Relaxed point defects in Zr4InN2 (Cmcm)

Each is one defect in a periodic cell, named by the atoms that it adds and removes. Nearby atoms may have rearranged, and its site needn't be the most stable one. Unless it was free, the lattice is the bulk crystal's, which may come from another functional.

Cu in place of one Zr atom (CuIn10N20Zr39), relaxed in r2SCAN:
70
Lattice="-8.5752 -5.7082 0 17.1504 0 0 0 0 11.84" pbc="T T T"
Zr -5.146 -5.707 0.024
Zr 5.153 -5.707 0.024
Zr 8.578 -5.68 0.011
N 8.578 -1.467 0.494
N -1.724 -1.509 0.739
N 1.73 -1.509 0.739
N 5.145 -1.507 0.746
N 12.013 -1.508 0.746
Zr -3.402 -2.958 1.23
Zr 3.409 -2.958 1.23
Zr 0.004 -2.89 1.168
Zr 6.948 -2.778 1.217
Zr 10.209 -2.776 1.218
In -1.512 -4.657 2.941
In 1.52 -4.657 2.942
In -5.213 -4.432 2.947
In 5.22 -4.432 2.947
In 8.579 -4.458 2.957
Zr 1.694 -1.02 2.963
Zr 5.109 -0.985 2.965
Zr 12.05 -0.986 2.965
Zr 15.464 -1.019 2.963
Cu 8.577 -1.217 3.172
Zr -3.4 -2.973 4.686
Zr 3.408 -2.973 4.686
Zr 0.004 -2.907 4.739
Zr 6.915 -2.846 4.727
Zr 10.243 -2.846 4.727
N -1.722 -1.522 5.18
N 1.729 -1.522 5.181
N 5.142 -1.524 5.176
N 12.016 -1.524 5.176
N 8.578 -1.496 5.383
Zr 8.579 -5.694 5.911
Zr 3.433 -0.008 5.895
Zr 13.725 -0.008 5.895
Zr -1.689 -5.694 5.963
Zr 1.696 -5.692 5.964
N -3.428 -4.199 6.626
N 0.004 -4.169 6.633
N 3.435 -4.199 6.626
N 6.87 -4.2 6.626
N 10.288 -4.2 6.625
Zr -1.724 -2.771 7.097
Zr 1.731 -2.771 7.097
Zr 5.154 -2.794 7.074
Zr 12.004 -2.794 7.073
Zr 8.579 -2.828 7.171
Zr -6.825 -4.721 8.879
Zr -3.443 -4.656 8.882
Zr 3.451 -4.655 8.882
Zr 6.832 -4.721 8.879
Zr 0.004 -4.647 8.875
In 0.004 -1.254 8.877
In 3.475 -1.269 8.879
In 13.682 -1.269 8.879
In 6.846 -1.226 8.873
In 10.312 -1.226 8.873
Zr 8.579 -2.824 10.583
Zr -1.728 -2.762 10.658
Zr 1.735 -2.762 10.658
Zr 5.165 -2.783 10.694
Zr 11.992 -2.783 10.695
N -3.436 -4.184 11.134
N 0.003 -4.153 11.114
N 3.443 -4.184 11.134
N 6.873 -4.183 11.149
N 10.284 -4.183 11.149
Zr -1.685 -5.678 11.769
Zr 1.691 -5.677 11.768

Cu in place of one In atom (CuIn9N20Zr40), relaxed in r2SCAN:
70
Lattice="-8.5752 -5.7082 0 17.1504 0 0 0 0 11.84" pbc="T T T"
Zr -8.572 -5.707 -0.001
Zr -5.15 -5.696 0.002
Zr 5.157 -5.695 0.002
Zr 6.865 -0.011 0.017
Zr 10.293 -0.012 0.018
N -1.703 -1.484 0.732
N 1.71 -1.484 0.732
N 5.168 -1.539 0.74
N 8.578 -1.534 0.738
N 11.989 -1.539 0.74
Zr 6.915 -2.991 1.238
Zr 10.243 -2.991 1.238
Zr -3.405 -2.896 1.195
Zr 0.004 -2.912 1.19
Zr 3.412 -2.897 1.196
In -5.105 -4.456 2.962
In -1.709 -4.457 2.961
In 1.716 -4.458 2.961
In 5.113 -4.456 2.961
Cu 8.578 -4.396 2.962
Zr 5.17 -1.043 2.961
Zr 8.578 -1.019 2.961
Zr 11.988 -1.043 2.961
Zr 1.627 -0.897 2.961
Zr 15.53 -0.897 2.961
Zr 6.914 -2.991 4.684
Zr 10.243 -2.991 4.684
Zr -3.405 -2.896 4.727
Zr 0.004 -2.912 4.733
Zr 3.412 -2.897 4.727
N -1.703 -1.484 5.191
N 1.71 -1.484 5.191
N 5.168 -1.539 5.183
N 8.578 -1.534 5.185
N 11.989 -1.539 5.182
Zr -5.15 -5.696 5.922
Zr 5.158 -5.695 5.922
Zr 0.004 0 5.924
Zr 6.865 -0.011 5.905
Zr 10.293 -0.012 5.905
N -3.429 -4.193 6.628
N 0.004 -4.202 6.633
N 3.436 -4.194 6.628
N 6.864 -4.197 6.63
N 10.293 -4.197 6.63
Zr -1.713 -2.785 7.098
Zr 1.72 -2.785 7.098
Zr 5.156 -2.778 7.082
Zr 8.578 -2.785 7.094
Zr 12.001 -2.779 7.082
Zr -6.853 -4.68 8.881
Zr -3.434 -4.675 8.881
Zr 0.003 -4.68 8.881
Zr 3.441 -4.675 8.881
Zr 6.86 -4.68 8.881
In 0.004 -1.253 8.882
In 3.439 -1.258 8.881
In 6.86 -1.255 8.881
In 10.298 -1.255 8.881
In 13.719 -1.258 8.881
Zr -1.713 -2.785 10.664
Zr 1.72 -2.785 10.665
Zr 5.156 -2.778 10.681
Zr 8.579 -2.784 10.669
Zr 12.001 -2.778 10.681
N -3.429 -4.193 11.134
N 0.004 -4.201 11.13
N 3.437 -4.194 11.134
N 6.863 -4.197 11.132
N 10.294 -4.197 11.133

Cu in place of one N atom (CuIn10N19Zr40), relaxed in r2SCAN:
70
Lattice="-8.5752 -5.7082 0 17.1504 0 0 0 0 11.84" pbc="T T T"
N -1.714 -1.504 0.718
N 1.714 -1.504 0.718
N 5.105 -1.505 0.71
N 12.046 -1.505 0.71
Cu 8.575 -1.314 0.731
Zr 6.715 -3.034 1.188
Zr 10.435 -3.034 1.188
Zr -3.42 -2.915 1.188
Zr 0 -2.93 1.16
Zr 3.42 -2.915 1.188
In -1.706 -4.462 2.935
In 1.706 -4.462 2.935
In -5.095 -4.495 2.999
In 5.095 -4.495 2.999
In 8.575 -4.401 2.95
Zr 1.693 -1.008 2.97
Zr 5.187 -1.043 2.97
Zr 11.963 -1.043 2.97
Zr 15.457 -1.008 2.97
Zr 8.575 -1.04 3.207
Zr -3.425 -2.92 4.739
Zr 0 -2.949 4.728
Zr 3.425 -2.92 4.739
Zr 6.842 -2.977 4.778
Zr 10.308 -2.977 4.778
N -1.711 -1.518 5.194
N 1.711 -1.518 5.194
N 5.137 -1.519 5.205
N 12.013 -1.519 5.205
N 8.575 -1.554 5.308
Zr 0 -0.027 5.929
Zr 3.443 -0.012 5.923
Zr 6.846 -0.007 5.937
Zr 10.304 -0.007 5.937
Zr 13.707 -0.012 5.923
N -3.427 -4.198 6.629
N 0 -4.196 6.646
N 3.427 -4.198 6.629
N 6.866 -4.224 6.669
N 10.284 -4.224 6.669
Zr -1.713 -2.777 7.092
Zr 1.713 -2.777 7.092
Zr 5.154 -2.793 7.106
Zr 8.575 -2.816 7.148
Zr 11.996 -2.793 7.106
Zr -6.833 -4.734 8.874
Zr -3.444 -4.662 8.856
Zr 0 -4.65 8.881
Zr 3.444 -4.662 8.856
Zr 6.833 -4.734 8.874
In 0 -1.255 8.85
In 3.459 -1.264 8.856
In 13.691 -1.264 8.856
In 6.875 -1.217 8.878
In 10.276 -1.217 8.878
Zr 8.575 -2.91 10.571
Zr 5.164 -2.757 10.638
Zr 11.987 -2.757 10.638
Zr -1.718 -2.73 10.635
Zr 1.718 -2.73 10.635
N 6.845 -4.226 11.115
N 10.305 -4.226 11.115
N -3.465 -4.148 11.095
N 0 -4.108 11.076
N 3.465 -4.148 11.095
Zr -1.931 -5.6 11.755
Zr 1.931 -5.6 11.755
Zr 0 -0.012 11.837
Zr 3.397 0 11.833
Zr 13.753 0 11.833

One N vacancy (In10N19Zr40), relaxed in r2SCAN:
69
Lattice="-8.5752 -5.7082 0 17.1504 0 0 0 0 11.84" pbc="T T T"
Zr -5.153 -5.706 -0.001
Zr 5.153 -5.706 -0.001
Zr 8.575 -5.695 0.002
N -1.707 -1.5 0.721
N 1.707 -1.5 0.721
N 5.104 -1.496 0.711
N 12.047 -1.496 0.711
Zr 6.771 -2.98 1.176
Zr 10.379 -2.98 1.176
Zr -3.41 -2.915 1.195
Zr 0 -2.936 1.173
Zr 3.41 -2.915 1.195
In -1.681 -4.48 2.948
In 1.681 -4.48 2.948
In 8.575 -4.402 2.94
In -5.119 -4.469 2.97
In 5.119 -4.469 2.97
Zr 8.575 -1.113 3.003
Zr 1.695 -1.005 2.968
Zr 5.171 -1.032 2.953
Zr 11.979 -1.032 2.953
Zr 15.455 -1.005 2.968
Zr -3.422 -2.924 4.734
Zr 0 -2.92 4.738
Zr 3.422 -2.924 4.734
Zr 6.846 -2.95 4.763
Zr 10.305 -2.95 4.763
N -1.715 -1.509 5.204
N 1.715 -1.509 5.204
N 5.136 -1.515 5.198
N 8.575 -1.538 5.224
N 12.015 -1.515 5.198
Zr 0 -0.006 5.942
Zr 3.435 -0.008 5.922
Zr 6.861 -0.013 5.912
Zr 10.289 -0.013 5.912
Zr 13.716 -0.008 5.922
N -3.423 -4.198 6.633
N 0 -4.205 6.639
N 3.423 -4.198 6.633
N 6.864 -4.201 6.661
N 10.286 -4.201 6.661
Zr -1.71 -2.792 7.098
Zr 1.71 -2.792 7.098
Zr 5.144 -2.786 7.104
Zr 8.575 -2.782 7.125
Zr 12.007 -2.786 7.104
Zr -6.859 -4.675 8.905
Zr -3.439 -4.673 8.872
Zr 0 -4.687 8.899
Zr 3.439 -4.673 8.872
Zr 6.859 -4.675 8.905
In 3.425 -1.252 8.87
In 13.725 -1.252 8.87
In 0 -1.245 8.866
In 6.858 -1.244 8.888
In 10.293 -1.244 8.888
Zr -1.706 -2.759 10.655
Zr 1.706 -2.759 10.655
Zr 5.135 -2.76 10.662
Zr 8.575 -2.784 10.69
Zr 12.015 -2.76 10.662
N -3.431 -4.19 11.121
N 0 -4.211 11.13
N 3.431 -4.19 11.121
N 6.845 -4.21 11.126
N 10.305 -4.21 11.126
Zr -1.838 -5.642 11.801
Zr 1.838 -5.642 11.801
